Relaxed structures: Ba3Mg2Cu2Sb4

In Ba3Mg2Cu2Sb4, one Sb atom in 16 (4-fold site) was replaced by P, Sn or Bi. All runs used one cell of 44 atoms, in which the atoms and the lattice relaxed.

P substituting for Sb (4-fold site) in Ba3Mg2Cu2Sb4 (P-3m1), 1 in 16, relaxed in r2SCAN:
{"group": "P3m1", "cell": {"a": 9.317, "c": 17.686}, "sites": [["Ba", "1b", "1/3", "2/3", 0.2681], ["Ba", "1b", "1/3", "2/3", 0.7336], ["Ba", "1b", "1/3", "2/3", 0.9993], ["Ba", "3d", 0.3254, 0.1627, 0.7303], ["Ba", "3d", 0.3329, 0.1665, 0.2671], ["Ba", "3d", 0.3348, 0.1674, 0.9992], ["Cu", "1a", 0, 0, 0.8661], ["Cu", "1c", "2/3", "1/3", 0.134], ["Cu", "3d", 0.1666, 0.3333, 0.1336], ["Cu", "3d", 0.5006, 0.0012, 0.8641], ["Mg", "1a", 0, 0, 0.4498], ["Mg", "1c", "2/3", "1/3", 0.5577], ["Mg", "3d", 0.0015, 0.5008, 0.445], ["Mg", "3d", 0.1575, 0.315, 0.5591], ["P", "1a", 0, 0, 0.6016], ["Sb", "1a", 0, 0, 0.1324], ["Sb", "1c", "2/3", "1/3", 0.3935], ["Sb", "1c", "2/3", "1/3", 0.8629], ["Sb", "3d", 0.0004, 0.5002, 0.1334], ["Sb", "3d", 0.0017, 0.5009, 0.6081], ["Sb", "3d", 0.1655, 0.331, 0.3946], ["Sb", "3d", 0.1665, 0.3329, 0.8658]]}

P substituting for Sb (4-fold site) in Ba3Mg2Cu2Sb4 (P-3m1), 1 in 16, relaxed in PBEsol:
{"group": "P3m1", "cell": {"a": 9.223, "c": 17.368}, "sites": [["Ba", "1b", "1/3", "2/3", 0.2672], ["Ba", "1b", "1/3", "2/3", 0.7351], ["Ba", "1b", "1/3", "2/3", 0.9992], ["Ba", "3d", 0.324, 0.162, 0.7311], ["Ba", "3d", 0.3327, 0.1664, 0.2659], ["Ba", "3d", 0.3355, 0.1678, 0.9991], ["Cu", "1a", 0, 0, 0.867], ["Cu", "1c", "2/3", "1/3", 0.1342], ["Cu", "3d", 0.1666, 0.3332, 0.1333], ["Cu", "3d", 0.5006, 0.0012, 0.8638], ["Mg", "1a", 0, 0, 0.4496], ["Mg", "1c", "2/3", "1/3", 0.5583], ["Mg", "3d", 0.0015, 0.5007, 0.4446], ["Mg", "3d", 0.1575, 0.3151, 0.5598], ["P", "1a", 0, 0, 0.6044], ["Sb", "1a", 0, 0, 0.131], ["Sb", "1c", "2/3", "1/3", 0.391], ["Sb", "1c", "2/3", "1/3", 0.8624], ["Sb", "3d", 0.0005, 0.5003, 0.133], ["Sb", "3d", 0.0021, 0.501, 0.6106], ["Sb", "3d", 0.1654, 0.3308, 0.3923], ["Sb", "3d", 0.1665, 0.3329, 0.8668]]}

P substituting for Sb (4-fold site) in Ba3Mg2Cu2Sb4 (P-3m1), 1 in 16, relaxed in r2SCAN+D3(BJ)-ATM:
{"group": "P3m1", "cell": {"a": 9.274, "c": 17.569}, "sites": [["Ba", "1b", "1/3", "2/3", 0.268], ["Ba", "1b", "1/3", "2/3", 0.7338], ["Ba", "1b", "1/3", "2/3", 0.9993], ["Ba", "3d", 0.3249, 0.1624, 0.7304], ["Ba", "3d", 0.3328, 0.1664, 0.2669], ["Ba", "3d", 0.3351, 0.1675, 0.9992], ["Cu", "1a", 0, 0, 0.8665], ["Cu", "1c", "2/3", "1/3", 0.1339], ["Cu", "3d", 0.1666, 0.3332, 0.1334], ["Cu", "3d", 0.5006, 0.0012, 0.8641], ["Mg", "1a", 0, 0, 0.4498], ["Mg", "1c", "2/3", "1/3", 0.5578], ["Mg", "3d", 0.0015, 0.5007, 0.4449], ["Mg", "3d", 0.1576, 0.3151, 0.5592], ["P", "1a", 0, 0, 0.6021], ["Sb", "1a", 0, 0, 0.132], ["Sb", "1c", "2/3", "1/3", 0.3931], ["Sb", "1c", "2/3", "1/3", 0.8628], ["Sb", "3d", 0.0004, 0.5002, 0.1333], ["Sb", "3d", 0.0018, 0.5009, 0.6084], ["Sb", "3d", 0.1655, 0.331, 0.3943], ["Sb", "3d", 0.1665, 0.333, 0.8661]]}

Sn substituting for Sb (4-fold site) in Ba3Mg2Cu2Sb4 (P-3m1), 1 in 16, spin-polarized, relaxed in r2SCAN:
{"group": "P3m1", "cell": {"a": 9.345, "c": 17.838}, "sites": [["Ba", "1b", "1/3", "2/3", 0.2673], ["Ba", "1b", "1/3", "2/3", 0.7315], ["Ba", "1b", "1/3", "2/3", 0.9999], ["Ba", "3d", 0.3327, 0.1664, 0.9995], ["Ba", "3d", 0.333, 0.1665, 0.268], ["Ba", "3d", 0.3339, 0.1669, 0.7322], ["Cu", "1a", 0, 0, 0.8655], ["Cu", "1c", "2/3", "1/3", 0.1336], ["Cu", "3d", 0.0004, 0.5002, 0.8666], ["Cu", "3d", 0.1667, 0.3334, 0.1337], ["Mg", "1a", 0, 0, 0.4477], ["Mg", "1c", "2/3", "1/3", 0.5558], ["Mg", "3d", 0.0013, 0.5007, 0.4437], ["Mg", "3d", 0.1646, 0.3291, 0.5561], ["Sb", "1a", 0, 0, 0.1332], ["Sb", "1c", "2/3", "1/3", 0.3925], ["Sb", "1c", "2/3", "1/3", 0.8675], ["Sb", "3d", 0.0002, 0.5001, 0.6063], ["Sb", "3d", 0.1666, 0.3331, 0.3917], ["Sb", "3d", 0.1669, 0.3339, 0.8673], ["Sb", "3d", 0.5002, 0.0004, 0.1329], ["Sn", "1a", 0, 0, 0.6114]]}

Sn substituting for Sb (4-fold site) in Ba3Mg2Cu2Sb4 (P-3m1), 1 in 16, spin-polarized, relaxed in PBEsol:
{"group": "P3m1", "cell": {"a": 9.248, "c": 17.524}, "sites": [["Ba", "1b", "1/3", "2/3", 0.2662], ["Ba", "1b", "1/3", "2/3", 0.7328], ["Ba", "1b", "1/3", "2/3", 0.9999], ["Ba", "3d", 0.3325, 0.1663, 0.9995], ["Ba", "3d", 0.333, 0.1665, 0.2667], ["Ba", "3d", 0.3347, 0.1673, 0.7335], ["Cu", "1a", 0, 0, 0.865], ["Cu", "1c", "2/3", "1/3", 0.1334], ["Cu", "3d", 0.0004, 0.5002, 0.8668], ["Cu", "3d", 0.1667, 0.3334, 0.1336], ["Mg", "1a", 0, 0, 0.4475], ["Mg", "1c", "2/3", "1/3", 0.5561], ["Mg", "3d", 0.0014, 0.5007, 0.4434], ["Mg", "3d", 0.1644, 0.3288, 0.5565], ["Sb", "1a", 0, 0, 0.1325], ["Sb", "1c", "2/3", "1/3", 0.3901], ["Sb", "1c", "2/3", "1/3", 0.868], ["Sb", "3d", 0.0004, 0.5002, 0.6088], ["Sb", "3d", 0.1664, 0.3328, 0.3892], ["Sb", "3d", 0.1669, 0.3338, 0.8679], ["Sb", "3d", 0.5002, 0.0004, 0.1322], ["Sn", "1a", 0, 0, 0.6144]]}

Sn substituting for Sb (4-fold site) in Ba3Mg2Cu2Sb4 (P-3m1), 1 in 16, spin-polarized, relaxed in r2SCAN+D3(BJ)-ATM:
{"group": "P3m1", "cell": {"a": 9.301, "c": 17.722}, "sites": [["Ba", "1b", "1/3", "2/3", 0.2672], ["Ba", "1b", "1/3", "2/3", 0.7317], ["Ba", "1b", "1/3", "2/3", 0], ["Ba", "3d", 0.3328, 0.1664, 0.9996], ["Ba", "3d", 0.3329, 0.1665, 0.2678], ["Ba", "3d", 0.334, 0.167, 0.7323], ["Cu", "1a", 0, 0, 0.8656], ["Cu", "1c", "2/3", "1/3", 0.1335], ["Cu", "3d", 0.0004, 0.5002, 0.8668], ["Cu", "3d", 0.1667, 0.3334, 0.1336], ["Mg", "1a", 0, 0, 0.4477], ["Mg", "1c", "2/3", "1/3", 0.5558], ["Mg", "3d", 0.0013, 0.5006, 0.4437], ["Mg", "3d", 0.1646, 0.3291, 0.5561], ["Sb", "1a", 0, 0, 0.1329], ["Sb", "1c", "2/3", "1/3", 0.3922], ["Sb", "1c", "2/3", "1/3", 0.8675], ["Sb", "3d", 0.0003, 0.5001, 0.6067], ["Sb", "3d", 0.1665, 0.3331, 0.3914], ["Sb", "3d", 0.1669, 0.3338, 0.8675], ["Sb", "3d", 0.5002, 0.0004, 0.1327], ["Sn", "1a", 0, 0, 0.6117]]}

Bi substituting for Sb (4-fold site) in Ba3Mg2Cu2Sb4 (P-3m1), 1 in 16, relaxed in r2SCAN:
{"group": "P3m1", "cell": {"a": 9.372, "c": 17.764}, "sites": [["Ba", "1b", "1/3", "2/3", 0.0001], ["Ba", "1b", "1/3", "2/3", 0.2659], ["Ba", "1b", "1/3", "2/3", 0.7336], ["Ba", "3d", 0.3329, 0.1665, 0.0002], ["Ba", "3d", 0.3334, 0.1667, 0.2661], ["Ba", "3d", 0.3356, 0.1678, 0.7346], ["Bi", "1a", 0, 0, 0.6095], ["Cu", "1a", 0, 0, 0.8662], ["Cu", "1c", "2/3", "1/3", 0.1335], ["Cu", "3d", 0.0003, 0.5002, 0.8669], ["Cu", "3d", 0.1667, 0.3334, 0.1336], ["Mg", "1a", 0, 0, 0.4428], ["Mg", "1c", "2/3", "1/3", 0.556], ["Mg", "3d", 0.1683, 0.3367, 0.5557], ["Mg", "3d", 0.5001, 0.0003, 0.4433], ["Sb", "1a", 0, 0, 0.1332], ["Sb", "1c", "2/3", "1/3", 0.3922], ["Sb", "1c", "2/3", "1/3", 0.8679], ["Sb", "3d", 0.1667, 0.3334, 0.8671], ["Sb", "3d", 0.1668, 0.3337, 0.392], ["Sb", "3d", 0.5, 0.0001, 0.133], ["Sb", "3d", 0.5002, 0.0004, 0.6073]]}

Bi substituting for Sb (4-fold site) in Ba3Mg2Cu2Sb4 (P-3m1), 1 in 16, relaxed in PBEsol:
{"group": "P3m1", "cell": {"a": 9.277, "c": 17.445}, "sites": [["Ba", "1b", "1/3", "2/3", 0.0002], ["Ba", "1b", "1/3", "2/3", 0.2647], ["Ba", "1b", "1/3", "2/3", 0.7347], ["Ba", "3d", 0.3327, 0.1664, 0.0002], ["Ba", "3d", 0.3334, 0.1667, 0.2649], ["Ba", "3d", 0.3361, 0.168, 0.7359], ["Bi", "1a", 0, 0, 0.6122], ["Cu", "1a", 0, 0, 0.8661], ["Cu", "1c", "2/3", "1/3", 0.1333], ["Cu", "3d", 0.0003, 0.5002, 0.8671], ["Cu", "3d", 0.1667, 0.3334, 0.1335], ["Mg", "1a", 0, 0, 0.4423], ["Mg", "1c", "2/3", "1/3", 0.5563], ["Mg", "3d", 0.1684, 0.3369, 0.556], ["Mg", "3d", 0.5002, 0.0003, 0.4429], ["Sb", "1a", 0, 0, 0.1327], ["Sb", "1c", "2/3", "1/3", 0.3896], ["Sb", "1c", "2/3", "1/3", 0.8689], ["Sb", "3d", 0.1667, 0.3334, 0.8677], ["Sb", "3d", 0.1669, 0.3337, 0.3894], ["Sb", "3d", 0.5001, 0.0001, 0.1323], ["Sb", "3d", 0.5002, 0.0005, 0.6099]]}

Bi substituting for Sb (4-fold site) in Ba3Mg2Cu2Sb4 (P-3m1), 1 in 16, relaxed in r2SCAN+D3(BJ)-ATM:
{"group": "P3m1", "cell": {"a": 9.327, "c": 17.645}, "sites": [["Ba", "1b", "1/3", "2/3", 0.0002], ["Ba", "1b", "1/3", "2/3", 0.2657], ["Ba", "1b", "1/3", "2/3", 0.7338], ["Ba", "3d", 0.3329, 0.1665, 0.0002], ["Ba", "3d", 0.3334, 0.1667, 0.2659], ["Ba", "3d", 0.3356, 0.1678, 0.7347], ["Bi", "1a", 0, 0, 0.6099], ["Cu", "1a", 0, 0, 0.8663], ["Cu", "1c", "2/3", "1/3", 0.1334], ["Cu", "3d", 0.0003, 0.5002, 0.867], ["Cu", "3d", 0.1667, 0.3334, 0.1335], ["Mg", "1a", 0, 0, 0.4427], ["Mg", "1c", "2/3", "1/3", 0.556], ["Mg", "3d", 0.1683, 0.3366, 0.5557], ["Mg", "3d", 0.5001, 0.0003, 0.4433], ["Sb", "1a", 0, 0, 0.133], ["Sb", "1c", "2/3", "1/3", 0.3918], ["Sb", "1c", "2/3", "1/3", 0.868], ["Sb", "3d", 0.1667, 0.3334, 0.8672], ["Sb", "3d", 0.1668, 0.3337, 0.3916], ["Sb", "3d", 0.5, 0.0001, 0.1328], ["Sb", "3d", 0.5002, 0.0004, 0.6077]]}
